Relaxed structures from a DFT study of these cases:
- a single Pt adatom on graphene
- a 2-atom Pt cluster on graphene
- a 3-atom Pt cluster on graphene
- a 4-atom Pt cluster on graphene
- a 5-atom Pt cluster on graphene
- a 6-atom Pt cluster on graphene

They can include metastable forms and reference structures, such as a clean host or a free molecule. Learned potentials proposed many of the starting structures, and made any amorphous part.

A slab (C50Pt3), relaxed in r2SCAN+rVV10:
53
Lattice="12.2745 0 0 6.1372 10.63 0 0 0 18.5" pbc="T T F"
C 14.729 8.504 1.85
C 12.271 0.002 1.94
C 8.593 0.704 1.933
C 11.051 0.706 1.911
C 11.051 2.127 1.944
C 12.275 2.836 1.94
C 12.275 4.253 1.94
C 14.727 4.255 1.915
C 3.677 4.963 1.917
C 13.504 4.962 1.9
C 13.504 6.378 1.879
C 15.952 6.376 1.877
C 4.905 7.086 1.897
C 12.276 7.086 1.917
C 14.727 7.086 1.853
C 12.278 8.504 1.908
C 17.181 8.503 1.868
C 6.132 9.21 1.922
C 13.505 9.212 1.878
C 15.956 9.213 1.852
C 13.503 10.627 1.921
C 15.957 10.628 1.886
C 4.913 -0.001 1.992
C 1.228 0.714 2.004
C 3.682 0.712 2.04
C 6.133 0.702 1.969
C 1.23 2.13 1.957
C 3.683 2.13 1.996
C 6.131 2.119 2.027
C 8.591 2.12 2.027
C 2.454 2.837 1.961
C 4.907 2.833 2.013
C 9.828 2.833 2.018
C 4.905 4.255 1.997
C 11.054 4.957 2.02
C 6.121 6.376 2.012
C 11.056 6.383 2.011
C 7.34 8.501 2.034
C 11.057 9.211 1.974
C 2.453 0.021 2.106
C 7.36 2.809 2.101
C 9.844 4.241 2.118
C 6.11 4.967 2.09
C 7.341 7.101 2.118
C 9.85 7.101 2.11
C 9.846 8.498 2.088
C 7.343 4.237 2.289
C 8.587 9.211 2.293
C 8.613 4.939 2.379
C 8.602 6.419 2.407
Pt 7.968 4.411 4.308
Pt 8.257 6.884 4.414
Pt 8.661 9.302 4.372

A slab (C50Pt3, net moment 2 μB), relaxed in r2SCAN+rVV10:
53
Lattice="12.2745 0 0 6.1372 10.63 0 0 0 18.5" pbc="T T F"
C 9.818 0.003 1.904
C 8.591 0.708 1.909
C 11.046 0.711 1.922
C 8.594 2.125 1.929
C 11.049 2.126 1.932
C 9.821 2.833 1.936
C 14.727 8.505 1.925
C 13.5 9.213 1.925
C 15.953 9.216 1.914
C 13.501 10.628 1.922
C 2.455 0.002 2
C 12.274 0.003 1.957
C 1.228 0.71 1.981
C 3.682 0.705 1.995
C 6.137 0.706 1.956
C 1.227 2.126 1.982
C 3.679 2.119 2.02
C 6.137 2.119 1.992
C 2.453 2.833 2.018
C 7.368 2.832 1.979
C 12.275 2.835 1.96
C 9.824 4.249 1.967
C 12.275 4.251 1.968
C 14.723 4.252 2.037
C 8.599 4.955 2.026
C 11.049 4.96 1.968
C 13.499 4.962 1.992
C 11.052 6.375 1.981
C 13.501 6.378 1.972
C 15.953 6.386 2.025
C 4.894 7.104 2.04
C 9.825 7.083 2.019
C 12.276 7.086 1.963
C 14.727 7.09 1.964
C 9.82 8.504 2.015
C 12.274 8.504 1.953
C 17.178 8.511 1.96
C 6.136 9.221 1.993
C 8.596 9.219 2.031
C 11.045 9.211 1.976
C 11.046 10.628 1.976
C 4.907 2.813 2.054
C 4.897 4.236 2.148
C 7.377 4.24 2.057
C 3.668 4.965 2.097
C 8.611 6.372 2.077
C 7.366 8.523 2.075
C 6.141 4.942 2.21
C 6.131 6.399 2.225
C 7.383 7.1 2.174
Pt 5.362 4.664 4.297
Pt 6.75 6.79 4.285
Pt 6.209 5.58 6.403

A slab (C50Pt3), relaxed in r2SCAN+rVV10:
53
Lattice="12.2745 0 0 6.1372 10.63 0 0 0 18.5" pbc="T T F"
C 1.225 0.71 1.949
C 3.685 6.377 1.949
C 2.45 0.003 1.953
C 12.271 0.001 1.953
C 3.678 0.709 1.964
C 6.13 0.705 2.016
C 11.047 0.704 1.977
C 3.676 2.124 1.965
C 11.049 2.125 1.995
C 13.499 2.128 1.953
C 2.453 2.836 1.953
C 4.902 2.833 1.996
C 12.278 2.837 1.978
C 4.906 4.25 1.978
C 2.457 4.251 1.953
C 12.282 4.254 1.996
C 3.685 4.958 1.954
C 6.135 4.962 1.996
C 13.508 4.963 1.965
C 6.137 6.382 1.978
C 11.054 6.382 2.016
C 13.506 6.378 1.964
C 4.913 7.086 1.953
C 7.363 7.094 1.995
C 9.819 7.095 2.015
C 12.278 7.088 1.976
C 14.734 7.084 1.953
C 4.912 8.503 1.952
C 7.363 8.51 1.964
C 9.819 8.508 1.975
C 12.275 8.504 1.969
C 14.732 8.501 1.964
C 6.136 9.214 1.952
C 8.589 9.216 1.963
C 11.047 9.213 1.969
C 13.503 9.209 1.975
C 15.958 9.206 1.964
C 11.043 10.629 1.976
C 13.502 10.622 2.015
C 15.959 10.623 1.995
C 8.593 0.688 2.052
C 6.119 2.117 2.053
C 9.838 2.824 2.08
C 7.346 4.263 2.08
C 11.065 4.97 2.053
C 8.591 6.398 2.052
C 8.602 2.111 2.177
C 7.347 2.836 2.177
C 9.837 4.25 2.177
C 8.582 4.975 2.177
Pt 7.988 2.5 4.314
Pt 9.198 4.585 4.315
Pt 8.594 3.541 6.474

A slab (C50Pt3), relaxed in r2SCAN+rVV10:
53
Lattice="12.2745 0 0 6.1372 10.63 0 0 0 18.5" pbc="T T F"
C 14.729 4.26 1.927
C 13.498 4.964 1.927
C 11.045 6.378 1.932
C 13.501 6.377 1.915
C 9.819 7.084 1.941
C 12.274 7.085 1.914
C 14.729 7.087 1.929
C 9.823 8.499 1.921
C 12.277 8.5 1.912
C 11.049 9.207 1.906
C 13.503 9.21 1.939
C 11.052 10.621 1.923
C 3.688 0.686 1.952
C 6.142 0.705 1.982
C 8.593 0.708 2.022
C 8.592 2.125 2.044
C 9.817 2.836 2.036
C 12.257 2.847 2.043
C 2.453 2.858 1.976
C 9.817 4.254 2.008
C 12.269 4.256 1.969
C 3.686 4.969 1.96
C 6.138 4.966 2.049
C 8.589 4.962 2.018
C 11.042 4.963 1.965
C 3.684 6.381 1.953
C 6.137 6.382 2.018
C 8.592 6.378 1.985
C 4.911 7.088 1.995
C 7.365 7.089 2.003
C 7.365 8.502 2.007
C 14.729 8.502 1.953
C 17.183 8.504 2.016
C 6.135 9.21 2.049
C 8.597 9.205 1.96
C 15.957 9.212 2.004
C 8.607 10.613 1.986
C 13.504 10.628 1.976
C 15.956 10.629 2.036
C 11.045 0.706 2.08
C 3.679 2.123 2.056
C 6.147 2.119 2.074
C 11.042 2.131 2.057
C 13.498 2.142 2.119
C 4.915 2.839 2.122
C 7.367 2.834 2.066
C 4.909 4.266 2.055
C 7.364 4.254 2.057
C 18.403 10.623 2.104
C 1.235 0.7 2.157
Pt 3.858 2.272 4.241
Pt 1.53 1.49 4.257
Pt 2.695 1.869 6.389

A slab (C50Pt3), relaxed in PBEsol:
53
Lattice="12.294 0 0 6.147 10.6469 0 0 0 18.5294" pbc="T T F"
C 14.75 7.097 1.848
C 14.753 8.518 1.847
C 12.291 0.004 1.94
C 8.608 0.706 1.939
C 11.068 0.708 1.91
C 11.067 2.13 1.943
C 12.294 2.84 1.938
C 12.295 4.259 1.932
C 14.75 4.26 1.914
C 3.683 4.971 1.919
C 13.525 4.97 1.893
C 13.525 6.388 1.87
C 15.977 6.386 1.877
C 4.912 7.097 1.905
C 12.297 7.098 1.907
C 12.298 8.517 1.905
C 17.207 8.517 1.872
C 6.141 9.226 1.926
C 13.527 9.227 1.877
C 15.982 9.227 1.851
C 13.525 10.645 1.926
C 15.982 10.646 1.886
C 4.921 0 1.999
C 1.226 0.716 2.016
C 6.144 0.704 1.977
C 3.689 2.133 2.009
C 6.141 2.122 2.04
C 8.606 2.123 2.039
C 13.524 2.134 1.963
C 2.458 2.841 1.967
C 4.915 2.837 2.021
C 9.843 2.837 2.022
C 4.911 4.261 2.002
C 11.072 4.965 2.008
C 6.127 6.384 2.032
C 11.075 6.391 1.998
C 7.35 8.519 2.046
C 11.076 9.227 1.977
C 2.456 0.022 2.128
C 3.689 0.714 2.057
C 7.371 2.814 2.121
C 9.86 4.248 2.115
C 6.119 4.974 2.1
C 9.867 7.11 2.102
C 9.863 8.512 2.093
C 7.351 7.111 2.162
C 7.354 4.244 2.301
C 8.601 9.225 2.28
C 8.631 4.947 2.377
C 8.623 6.423 2.383
Pt 7.946 4.462 4.305
Pt 8.683 9.332 4.34
Pt 8.181 6.933 4.356

A slab (C50Pt3), relaxed in rev-vdW-DF2:
53
Lattice="12.3195 0 0 6.1598 10.669 0 0 0 18.5679" pbc="T T F"
C 12.317 0.003 1.945
C 8.625 0.708 1.938
C 11.091 0.709 1.917
C 11.09 2.135 1.948
C 12.32 2.847 1.946
C 12.32 4.268 1.948
C 14.781 4.27 1.924
C 3.691 4.981 1.927
C 13.553 4.98 1.91
C 13.553 6.401 1.891
C 16.011 6.399 1.889
C 4.923 7.112 1.91
C 12.321 7.112 1.928
C 14.781 7.112 1.865
C 12.322 8.535 1.919
C 14.783 8.535 1.861
C 17.245 8.534 1.88
C 6.155 9.245 1.931
C 13.554 9.246 1.888
C 16.015 9.246 1.862
C 13.553 10.666 1.928
C 16.016 10.668 1.893
C 4.931 0 1.995
C 1.231 0.717 2.009
C 3.696 0.715 2.043
C 6.156 0.705 1.972
C 1.233 2.138 1.962
C 3.697 2.138 2
C 6.154 2.127 2.029
C 8.623 2.128 2.03
C 2.463 2.847 1.967
C 4.926 2.843 2.015
C 9.864 2.844 2.02
C 4.923 4.27 2.003
C 11.094 4.976 2.027
C 6.144 6.399 2.024
C 11.096 6.405 2.02
C 7.368 8.534 2.046
C 11.098 9.246 1.982
C 2.462 0.021 2.114
C 7.387 2.821 2.105
C 9.879 4.258 2.123
C 6.134 4.984 2.097
C 7.368 7.126 2.135
C 9.884 7.125 2.12
C 9.881 8.53 2.1
C 7.37 4.252 2.293
C 8.619 9.245 2.294
C 8.645 4.958 2.385
C 8.634 6.44 2.408
Pt 7.994 4.429 4.336
Pt 8.277 6.916 4.436
Pt 8.71 9.346 4.395

A slab (C50Pt3, net moment 0.2 μB), relaxed in PBEsol:
53
Lattice="12.294 0 0 6.147 10.6469 0 0 0 18.5294" pbc="T T F"
C 2.454 0.003 1.94
C 12.29 0.001 1.945
C 1.227 0.711 1.938
C 13.52 2.132 1.945
C 2.457 2.84 1.943
C 2.461 4.258 1.943
C 3.691 4.966 1.945
C 3.691 6.387 1.938
C 4.921 7.097 1.945
C 14.758 7.095 1.94
C 4.919 8.516 1.943
C 6.145 9.229 1.943
C 4.914 -0.001 1.966
C 3.684 0.71 1.953
C 6.139 0.705 2.02
C 11.064 0.705 1.98
C 3.681 2.127 1.958
C 11.067 2.128 2.008
C 4.91 2.837 2.002
C 12.298 2.842 1.98
C 4.913 4.256 1.98
C 12.302 4.261 2.002
C 6.145 4.97 2.008
C 13.53 4.971 1.958
C 6.147 6.393 1.98
C 11.072 6.393 2.02
C 13.528 6.388 1.953
C 7.375 7.106 2.001
C 9.836 7.107 2.019
C 12.298 7.099 1.966
C 7.375 8.524 1.958
C 9.834 8.521 1.966
C 12.293 8.518 1.955
C 14.755 8.514 1.953
C 8.603 9.231 1.953
C 11.065 9.227 1.955
C 13.525 9.224 1.966
C 15.984 9.221 1.958
C 13.523 10.638 2.019
C 15.984 10.639 2.001
C 8.607 0.687 2.075
C 6.127 2.119 2.075
C 9.857 2.827 2.117
C 7.355 4.271 2.117
C 11.085 4.979 2.075
C 8.605 6.411 2.075
C 8.617 2.112 2.221
C 7.356 2.84 2.221
C 9.856 4.258 2.221
C 8.595 4.986 2.221
Pt 7.999 2.499 4.296
Pt 9.213 4.599 4.297
Pt 8.607 3.548 6.453

A slab (C50Pt3, net moment 0.2 μB), relaxed in rev-vdW-DF2:
53
Lattice="12.3195 0 0 6.1598 10.669 0 0 0 18.5679" pbc="T T F"
C 2.459 0.003 1.957
C 4.924 -0.001 1.974
C 12.316 0.001 1.961
C 1.23 0.713 1.956
C 3.692 0.712 1.966
C 6.153 0.707 2.016
C 11.087 0.706 1.987
C 3.689 2.132 1.971
C 11.09 2.133 2.008
C 13.549 2.136 1.961
C 2.462 2.846 1.96
C 4.921 2.843 2.005
C 12.324 2.848 1.988
C 2.465 4.267 1.96
C 4.924 4.266 1.988
C 12.326 4.27 2.005
C 3.698 4.977 1.961
C 6.158 4.98 2.008
C 13.557 4.981 1.971
C 3.698 6.4 1.956
C 6.16 6.406 1.988
C 11.095 6.406 2.016
C 13.556 6.401 1.966
C 4.931 7.112 1.961
C 7.39 7.119 2.005
C 9.856 7.121 2.016
C 12.323 7.114 1.974
C 14.788 7.11 1.957
C 4.93 8.534 1.959
C 7.391 8.541 1.97
C 9.855 8.539 1.974
C 12.319 8.536 1.966
C 14.786 8.532 1.966
C 6.159 9.248 1.959
C 8.621 9.25 1.966
C 11.088 9.247 1.966
C 13.552 9.243 1.974
C 16.017 9.24 1.97
C 13.551 10.661 2.016
C 16.017 10.662 2.005
C 8.625 0.691 2.064
C 6.141 2.125 2.064
C 9.875 2.834 2.098
C 7.373 4.278 2.099
C 11.105 4.989 2.064
C 8.623 6.422 2.064
C 8.634 2.118 2.196
C 7.374 2.845 2.196
C 9.873 4.267 2.196
C 8.614 4.994 2.196
Pt 8.011 2.496 4.331
Pt 9.238 4.615 4.331
Pt 8.625 3.554 6.507

A slab (C50Pt4, net moment 2 μB), relaxed in r2SCAN+rVV10:
54
Lattice="12.2745 0 0 6.1372 10.63 0 0 0 18.5" pbc="T T F"
C 2.459 0.007 1.912
C 4.912 0.001 1.863
C 7.365 0.001 1.909
C 3.685 0.712 1.886
C 6.14 0.71 1.883
C 3.683 2.127 1.928
C 6.138 2.126 1.907
C 4.911 2.835 1.92
C 4.907 4.247 1.949
C 9.827 8.504 1.91
C 12.275 8.503 1.928
C 8.601 9.218 1.877
C 11.051 9.214 1.885
C 13.502 9.214 1.922
C 9.816 0.007 2.004
C 1.243 0.72 2.047
C 8.592 0.71 1.962
C 1.23 2.13 2.047
C 8.591 2.124 1.997
C 2.457 2.835 1.989
C 7.366 2.834 1.959
C 7.369 4.245 1.996
C 14.724 4.249 2.008
C 3.678 4.952 1.995
C 6.138 4.955 1.963
C 13.501 4.96 2.041
C 6.13 6.356 2.011
C 11.052 6.379 2.046
C 13.497 6.375 2.008
C 15.937 6.366 2.033
C 9.836 7.095 2.043
C 12.277 7.089 1.989
C 14.72 7.087 1.996
C 7.385 8.515 1.959
C 14.723 8.504 1.953
C 17.162 8.507 2.028
C 15.951 9.216 1.974
C 11.033 0.72 2.101
C 11.042 2.128 2.091
C 9.816 2.834 2.058
C 12.275 2.836 2.09
C 9.819 4.248 2.088
C 12.272 4.25 2.078
C 8.594 4.944 2.094
C 11.048 4.962 2.089
C 4.897 7.078 2.063
C 7.369 7.086 2.093
C 6.141 9.217 2.104
C 12.276 0.018 2.167
C 8.607 6.37 2.159
Pt 7.734 7.078 4.221
Pt 6.318 9.576 4.223
Pt 5.173 7.28 4.355
Pt 6.581 8.072 6.29

A slab (C50Pt4, net moment 2 μB), relaxed in r2SCAN+rVV10:
54
Lattice="12.2745 0 0 6.1372 10.63 0 0 0 18.5" pbc="T T F"
C 4.909 8.503 1.884
C 2.459 0.003 1.99
C 4.909 0 1.975
C 7.359 0.004 1.988
C 9.814 0.026 1.973
C 3.683 0.711 1.973
C 6.136 0.709 1.973
C 8.589 0.717 1.96
C 11.036 0.728 2.016
C 1.231 2.128 2.019
C 3.681 2.126 1.973
C 6.136 2.125 1.973
C 8.591 2.13 1.967
C 11.043 2.136 1.996
C 2.458 2.835 1.983
C 4.911 2.833 1.972
C 7.363 2.833 1.983
C 9.817 2.84 1.979
C 12.277 2.837 2.007
C 2.453 4.249 1.967
C 4.909 4.244 1.988
C 7.365 4.246 2.018
C 12.273 4.249 1.99
C 9.819 4.255 1.989
C 3.679 4.954 1.961
C 8.595 4.958 2.007
C 11.049 4.962 1.989
C 13.501 4.957 1.98
C 8.602 6.375 1.996
C 11.049 6.378 1.991
C 13.495 6.37 1.998
C 15.936 6.361 1.976
C 4.903 7.085 2.041
C 7.387 7.087 2.016
C 9.825 7.089 1.981
C 12.273 7.087 2.009
C 14.72 7.069 2.017
C 7.389 8.494 1.976
C 9.822 8.504 1.971
C 12.269 8.505 2.022
C 6.142 9.205 2.038
C 8.6 9.213 1.965
C 11.047 9.215 1.987
C 15.961 9.22 2.031
C 12.274 0.012 2.119
C 1.24 0.717 2.053
C 6.139 4.944 2.053
C 6.148 6.368 2.121
C 14.717 8.499 2.115
C 13.489 9.22 2.053
Pt 5.412 7.048 4.196
Pt 15.684 8.804 4.195
Pt 5.905 9.654 4.195
Pt 4.91 8.496 6.232

A slab (C50Pt4, net moment 2 μB), relaxed in r2SCAN+rVV10:
54
Lattice="12.2745 0 0 6.1372 10.63 0 0 0 18.5" pbc="T T F"
C 7.361 0 1.943
C 6.136 0.708 1.943
C 8.587 0.712 1.94
C 8.59 2.127 1.94
C 9.817 2.836 1.949
C 9.818 4.252 1.947
C 11.048 4.961 1.947
C 11.05 6.377 1.936
C 9.826 7.087 1.933
C 12.276 7.087 1.95
C 9.824 8.502 1.933
C 12.274 8.503 1.944
C 11.05 9.213 1.932
C 11.046 10.629 1.941
C 2.456 0.002 1.975
C 9.809 0.011 1.977
C 1.236 0.717 2.022
C 3.683 0.709 1.958
C 11.037 0.72 2.009
C 3.681 2.124 1.979
C 6.136 2.124 1.963
C 11.043 2.13 1.974
C 13.503 2.129 1.997
C 2.456 2.835 1.986
C 4.91 2.833 1.991
C 7.364 2.832 1.959
C 12.275 2.837 1.984
C 4.909 4.245 2.044
C 7.367 4.245 1.993
C 12.273 4.251 1.968
C 14.727 4.25 1.998
C 3.677 4.958 2.047
C 8.595 4.958 1.966
C 13.502 4.961 1.984
C 8.601 6.376 1.963
C 13.5 6.376 1.984
C 7.387 7.088 2.029
C 14.727 7.083 2.04
C 7.387 8.495 2.011
C 14.723 8.506 2.021
C 8.599 9.211 1.959
C 13.502 9.213 1.963
C 15.942 9.225 2.048
C 12.274 0.017 2.088
C 6.141 4.942 2.074
C 15.937 6.366 2.112
C 6.148 9.216 2.119
C 6.155 6.363 2.179
C 17.168 8.527 2.175
C 4.9 7.077 2.284
Pt 5.63 6.783 4.282
Pt 5.724 9.331 4.25
Pt 5.168 8.05 6.396
Pt 6.798 9.892 6.419

A slab (C50Pt4, net moment 2 μB), relaxed in r2SCAN+rVV10:
54
Lattice="12.2745 0 0 6.1372 10.63 0 0 0 18.5" pbc="T T F"
C 0 0 1.934
C 9.819 0.004 1.946
C 1.228 0.705 1.948
C 8.589 0.712 1.95
C 11.047 0.709 1.933
C 8.588 2.128 1.944
C 11.043 2.125 1.947
C 9.815 2.835 1.95
C 6.141 9.214 1.948
C 8.596 9.21 1.946
C 7.363 0.007 1.962
C 3.684 0.702 1.965
C 6.136 0.71 1.957
C 1.226 2.116 1.992
C 3.684 2.117 2.005
C 6.135 2.127 1.962
C 4.909 2.829 1.995
C 7.362 2.836 1.954
C 12.267 2.828 1.99
C 4.914 4.249 2.025
C 9.813 4.25 1.963
C 7.363 4.254 1.962
C 6.141 4.964 1.996
C 8.59 4.961 1.957
C 11.038 4.958 2.001
C 6.146 6.381 2.004
C 8.594 6.377 1.958
C 11.043 6.375 1.992
C 7.371 7.089 1.965
C 9.821 7.085 1.962
C 12.27 7.089 2.021
C 4.917 8.511 1.991
C 7.369 8.504 1.952
C 9.822 8.502 1.955
C 12.275 8.509 1.992
C 11.05 9.212 1.962
C 13.5 9.222 2.001
C 15.959 9.223 1.99
C 8.595 10.626 1.952
C 11.049 10.629 1.957
C 2.455 2.812 2.059
C 12.255 4.241 2.056
C 3.703 4.949 2.114
C 13.482 6.39 2.109
C 4.929 7.098 2.059
C 14.729 8.527 2.055
C 2.465 4.234 2.192
C 13.481 4.96 2.19
C 3.703 6.378 2.192
C 14.719 7.105 2.189
Pt 14.095 4.584 4.288
Pt 15.351 6.762 4.287
Pt 3.512 5.061 6.192
Pt 13.616 6.312 6.159

A slab (C50Pt4), relaxed in r2SCAN+rVV10:
54
Lattice="12.2745 0 0 6.1372 10.63 0 0 0 18.5" pbc="T T F"
C 7.372 8.496 1.836
C 17.18 8.52 1.8
C 6.142 9.198 1.809
C 15.949 9.221 1.831
C 7.36 -0.001 1.946
C 9.805 -0.001 1.94
C 7.379 7.087 1.934
C 9.824 7.087 1.948
C 9.821 8.504 1.926
C 12.273 8.503 1.949
C 14.725 8.505 1.89
C 8.596 9.212 1.896
C 11.048 9.214 1.949
C 13.5 9.213 1.922
C 3.685 0.706 2.005
C 6.137 0.707 1.985
C 8.587 0.709 1.975
C 6.137 2.122 2.034
C 8.59 2.126 2.04
C 8.594 4.96 2.036
C 11.048 4.964 2.04
C 8.597 6.378 1.972
C 11.047 6.379 1.988
C 13.499 6.38 2.007
C 4.908 7.098 1.995
C 12.274 7.088 1.974
C 14.723 7.091 1.978
C 6.14 10.619 2.014
C 8.598 10.627 1.979
C 11.047 10.629 1.972
C 1.239 0.713 2.058
C 11.036 0.711 2.082
C 3.682 2.123 2.056
C 11.044 2.138 2.096
C 13.503 2.131 2.088
C 2.456 2.834 2.082
C 4.91 2.831 2.06
C 7.366 2.831 2.051
C 9.82 2.838 2.072
C 12.274 2.841 2.09
C 4.91 4.245 2.079
C 7.365 4.249 2.065
C 2.454 4.252 2.082
C 9.819 4.256 2.055
C 12.274 4.256 2.068
C 6.14 4.949 2.082
C 3.682 4.954 2.084
C 13.503 4.963 2.059
C 6.148 6.375 2.063
C 15.946 6.375 2.056
Pt 5.154 7.213 4.094
Pt 18.106 10.469 4.107
Pt 6.693 8.576 5.599
Pt 16.53 9.087 5.576

A slab (C50Pt4, net moment 2 μB), relaxed in r2SCAN+rVV10:
54
Lattice="12.2745 0 0 6.1372 10.63 0 0 0 18.5" pbc="T T F"
C 8.591 2.125 1.948
C 9.818 2.834 1.94
C 7.363 4.252 1.948
C 9.819 4.251 1.935
C 8.591 4.959 1.94
C 11.044 4.959 1.939
C 3.684 6.38 1.94
C 13.505 6.38 1.939
C 4.911 7.087 1.948
C 14.73 7.087 1.935
C 14.731 8.505 1.94
C 15.958 9.214 1.948
C 2.471 0.009 1.987
C 7.37 -0.001 1.994
C 9.818 -0.001 1.957
C 3.666 0.699 1.987
C 8.594 0.71 1.956
C 11.042 0.709 1.994
C 6.144 2.13 2.018
C 11.039 2.129 1.97
C 7.366 2.836 1.958
C 12.262 2.845 1.994
C 4.912 4.257 1.993
C 12.271 4.257 1.958
C 14.727 4.268 1.993
C 3.684 4.969 1.969
C 6.139 4.962 1.956
C 13.499 4.966 1.958
C 6.136 6.377 1.956
C 8.59 6.37 1.97
C 11.05 6.372 1.958
C 7.362 7.082 1.994
C 9.822 7.071 1.994
C 12.278 7.081 1.958
C 4.908 8.503 1.958
C 12.287 8.494 1.994
C 6.131 9.209 2.019
C 13.51 9.21 1.97
C 6.155 0.714 2.066
C 13.487 2.153 2.076
C 4.923 2.848 2.065
C 2.439 2.861 2.076
C 7.352 8.491 2.066
C 9.836 8.478 2.077
C 11.062 9.186 2.077
C 18.394 10.625 2.066
C 1.225 0.716 2.181
C 3.677 2.132 2.18
C 8.597 9.207 2.181
C 11.05 10.623 2.18
Pt 1.331 0.812 4.365
Pt 3.538 2.092 4.362
Pt 8.738 9.246 4.362
Pt 10.946 10.527 4.364

A slab (C50Pt4, net moment 1.7 μB), relaxed in PBEsol:
54
Lattice="12.294 0 0 6.147 10.6469 0 0 0 18.5294" pbc="T T F"
C 2.473 0.008 1.95
C 3.674 0.702 1.95
C 8.608 0.711 1.945
C 8.606 2.129 1.935
C 7.38 2.841 1.942
C 9.834 2.839 1.937
C 7.376 4.259 1.934
C 9.835 4.259 1.941
C 6.149 4.97 1.944
C 8.605 4.968 1.936
C 3.689 6.389 1.936
C 6.145 6.387 1.945
C 4.918 7.097 1.935
C 14.753 7.098 1.941
C 14.754 8.518 1.937
C 17.209 8.516 1.942
C 15.982 9.228 1.935
C 15.98 10.646 1.946
C 7.383 0 1.989
C 11.058 0.71 1.99
C 6.157 2.135 2.004
C 11.056 2.132 1.975
C 12.28 2.85 2.024
C 4.921 4.264 1.988
C 12.291 4.264 1.992
C 14.751 4.277 2.024
C 3.69 4.978 1.974
C 11.062 4.967 1.964
C 13.521 4.974 1.992
C 8.604 6.379 1.974
C 11.067 6.383 1.992
C 13.526 6.39 1.964
C 7.373 7.092 1.988
C 9.837 7.08 2.024
C 12.297 7.093 1.992
C 12.309 8.507 2.024
C 6.137 9.222 2.005
C 13.532 9.225 1.974
C 6.167 0.717 2.063
C 13.507 2.154 2.116
C 2.446 2.865 2.117
C 4.934 2.853 2.062
C 7.36 8.504 2.063
C 9.848 8.492 2.116
C 11.081 9.203 2.116
C 18.421 10.64 2.064
C 1.228 0.712 2.166
C 3.687 2.131 2.164
C 8.607 9.226 2.164
C 11.066 10.645 2.164
Pt 1.337 0.802 4.305
Pt 3.547 2.084 4.302
Pt 8.747 9.272 4.303
Pt 10.957 10.553 4.303

A slab (C50Pt4, net moment 1.7 μB), relaxed in rev-vdW-DF2:
54
Lattice="12.3195 0 0 6.1598 10.669 0 0 0 18.5679" pbc="T T F"
C 8.623 2.133 1.949
C 9.854 2.844 1.944
C 7.391 4.268 1.949
C 9.855 4.267 1.941
C 8.622 4.978 1.943
C 3.697 6.402 1.943
C 13.555 6.403 1.95
C 4.929 7.112 1.949
C 14.784 7.113 1.94
C 14.785 8.536 1.943
C 16.016 9.248 1.949
C 2.477 0.008 1.996
C 7.397 0 1.997
C 3.682 0.703 1.995
C 8.625 0.713 1.958
C 11.083 0.711 1.998
C 6.168 2.139 2.019
C 11.08 2.136 1.975
C 7.394 2.846 1.957
C 12.307 2.855 2.007
C 4.93 4.272 1.996
C 12.317 4.272 1.971
C 14.781 4.283 2.007
C 3.697 4.987 1.974
C 6.162 4.98 1.957
C 11.085 4.977 1.95
C 13.549 4.984 1.971
C 6.158 6.401 1.957
C 8.622 6.393 1.975
C 11.09 6.397 1.971
C 7.389 7.109 1.997
C 9.858 7.097 2.007
C 12.322 7.108 1.971
C 4.926 8.534 1.958
C 12.332 8.526 2.007
C 6.152 9.242 2.02
C 13.559 9.244 1.974
C 16.014 10.668 1.958
C 6.178 0.718 2.075
C 13.538 2.158 2.097
C 2.45 2.869 2.097
C 4.942 2.858 2.074
C 7.377 8.523 2.076
C 9.87 8.511 2.097
C 11.101 9.222 2.097
C 18.461 10.663 2.076
C 1.231 0.716 2.189
C 3.692 2.138 2.188
C 8.627 9.243 2.188
C 11.089 10.664 2.188
Pt 1.328 0.806 4.392
Pt 3.562 2.1 4.389
Pt 8.759 9.279 4.389
Pt 10.993 10.574 4.39

A slab (C50Pt4, net moment 2 μB), relaxed in PBEsol:
54
Lattice="12.294 0 0 6.147 10.6469 0 0 0 18.5294" pbc="T T F"
C 0 0 1.928
C 9.834 0.004 1.944
C 1.23 0.706 1.944
C 6.145 0.711 1.949
C 8.603 0.714 1.944
C 11.065 0.71 1.928
C 8.601 2.132 1.936
C 11.061 2.128 1.944
C 7.373 2.841 1.945
C 9.83 2.84 1.944
C 8.604 4.969 1.949
C 8.608 6.387 1.948
C 7.381 8.517 1.944
C 9.838 8.516 1.944
C 6.151 9.228 1.944
C 8.61 9.225 1.935
C 8.609 10.643 1.944
C 11.066 10.646 1.948
C 7.375 0.007 1.958
C 3.689 0.703 1.959
C 1.227 2.119 1.999
C 3.69 2.12 2.008
C 6.144 2.13 1.954
C 4.917 2.834 1.995
C 12.286 2.832 1.999
C 4.922 4.256 2.032
C 7.374 4.261 1.954
C 9.828 4.256 1.959
C 6.151 4.972 1.995
C 11.056 4.965 2.007
C 6.156 6.391 2.008
C 11.06 6.385 1.993
C 7.383 7.1 1.959
C 9.838 7.096 1.953
C 12.289 7.101 2.03
C 4.925 8.525 1.999
C 12.295 8.523 1.993
C 11.068 9.227 1.953
C 13.522 9.237 2.007
C 15.985 9.238 1.999
C 2.458 2.815 2.077
C 12.273 4.246 2.077
C 3.71 4.956 2.141
C 13.502 6.401 2.14
C 4.939 7.11 2.077
C 14.753 8.542 2.077
C 2.469 4.239 2.226
C 13.501 4.968 2.225
C 3.711 6.389 2.225
C 14.742 7.118 2.225
Pt 14.124 4.591 4.285
Pt 15.378 6.767 4.285
Pt 3.537 5.057 6.175
Pt 13.676 6.299 6.179
